Relaxed point defects in LiCu3P4Y8O8 (P-3m1)

Each is one defect in a periodic cell, named by the atoms that it adds and removes. Nearby atoms may have rearranged, and its site needn't be the most stable one. Unless it was free, the lattice is the bulk crystal's, which may come from another functional.

Cu in place of one Y atom (Cu19Li6O48P24Y47, charge -2), relaxed in r2SCAN:
144
Lattice="11.6312 6.7153 0 0 13.4305 0 0 0 14.1028" pbc="T T T"
O 5.8 7.825 0.836
O 5.824 14.54 0.835
O 11.627 17.917 0.836
O 3.925 4.396 0.872
O 9.597 7.837 0.873
O 1.893 7.912 0.873
O 7.707 11.106 0.874
O 2.038 14.545 0.872
O 9.739 14.636 0.873
O 3.875 11.193 0.985
O 7.756 17.906 0.985
O 11.626 11.19 1.162
Y 0.005 2.227 1.361
Y 1.943 5.595 1.361
Y 5.793 5.595 1.442
Y 9.708 5.62 1.443
Y 3.865 8.931 1.442
Y 7.716 8.931 1.418
Y 0.003 8.989 1.419
Y 1.92 12.328 1.443
Y 5.841 12.311 1.444
Y 9.685 12.318 1.36
Y 7.76 15.645 1.443
Y 3.911 15.652 1.417
Li 11.629 11.191 3.157
Li 7.754 4.477 3.273
Li 3.875 11.19 3.273
P 0.001 0.008 3.496
Cu 3.879 4.47 3.523
P 3.869 6.708 3.497
Cu 1.933 7.837 3.523
Cu 9.685 7.835 3.522
Cu 7.753 11.184 3.519
P 7.764 13.423 3.493
Cu 1.944 14.548 3.522
Cu 9.696 14.552 3.519
P 1.954 3.347 3.586
P 0.002 6.731 3.589
P 7.747 6.721 3.558
Cu 5.805 7.827 3.561
P 1.929 10.073 3.558
P 5.817 10.061 3.561
P 9.678 10.06 3.587
Cu 0 11.201 3.561
P 3.888 13.435 3.556
Cu 5.823 14.544 3.564
P 5.816 16.775 3.558
P 9.703 16.791 3.559
Y 3.869 2.244 5.638
Y 0.002 2.253 5.614
Y 1.923 5.585 5.615
Y 5.825 5.583 5.64
Y 9.68 5.596 5.64
Y 0.001 8.94 5.638
Y 3.872 8.965 5.64
Y 7.762 8.958 5.637
Y 1.951 12.307 5.64
Y 5.808 12.296 5.641
Y 9.708 12.303 5.613
Y 7.758 15.681 5.641
O -0.001 4.475 6.175
O 3.886 4.481 6.219
O 1.947 7.839 6.219
O 5.809 7.829 6.209
O 9.69 7.825 6.219
O 3.876 11.191 6.188
O 7.745 11.194 6.22
O 1.941 14.538 6.219
O 5.823 14.542 6.206
O 9.683 14.556 6.219
O 7.756 17.906 6.188
O 11.63 17.913 6.208
O 1.932 5.594 7.881
O 5.823 5.592 7.897
O 3.879 8.962 7.896
O 7.752 8.952 7.913
O 11.626 8.96 7.879
O 1.946 12.305 7.897
O 5.803 12.307 7.897
O 9.697 12.306 7.876
O 3.879 15.665 7.911
O 7.752 15.678 7.897
O 11.629 15.67 7.913
O 9.685 19.016 7.896
Y 11.628 11.192 8.42
Y 1.941 1.138 8.48
Y 3.863 4.46 8.479
Y 7.752 4.476 8.469
Y 1.919 7.832 8.48
Y 5.826 7.84 8.473
Y 9.685 7.848 8.481
Y 0 11.179 8.472
Y 3.875 11.19 8.469
Y 7.766 11.18 8.482
Y 9.709 14.541 8.482
Y 5.804 14.556 8.471
P 1.946 3.35 10.547
P 5.823 3.362 10.562
Cu 1.983 5.623 10.622
Cu 5.822 5.589 10.558
Cu 9.684 5.592 10.559
P 3.899 6.729 10.558
P 7.749 6.703 10.563
Cu 11.628 8.901 10.632
Cu 3.875 8.961 10.559
P 1.945 10.08 10.563
P 5.804 10.077 10.564
P 9.681 10.07 10.553
Cu 1.947 12.307 10.557
Cu 5.807 12.307 10.556
P 3.875 13.42 10.564
P 7.727 13.444 10.554
P 11.625 13.439 10.552
Cu 7.752 15.677 10.556
P 9.682 16.793 10.565
P 11.629 20.118 10.557
Cu 9.648 12.335 10.656
Li 7.749 8.949 10.917
Li 0.001 8.958 10.917
Li 3.88 15.666 10.915
Cu 0.009 4.474 11.344
Y 3.895 4.507 12.708
Y 7.751 4.477 12.703
Y 1.972 7.834 12.707
Y 5.776 7.812 12.689
Y 9.707 7.8 12.707
Y -0.001 11.237 12.689
Y 3.876 11.189 12.703
Y 7.723 11.218 12.708
Y 1.92 14.515 12.708
Y 5.85 14.53 12.687
Y 9.653 14.558 12.708
O 7.719 8.931 13.138
O 0 8.993 13.139
O 3.908 15.649 13.138
O 5.847 5.584 13.293
O 2.27 5.787 13.339
O 11.63 8.564 13.339
O 3.881 8.986 13.294
O 1.966 12.285 13.294
O 5.779 12.301 13.295
O 9.339 12.513 13.338
O 7.745 15.705 13.294
O 9.664 19.002 13.295
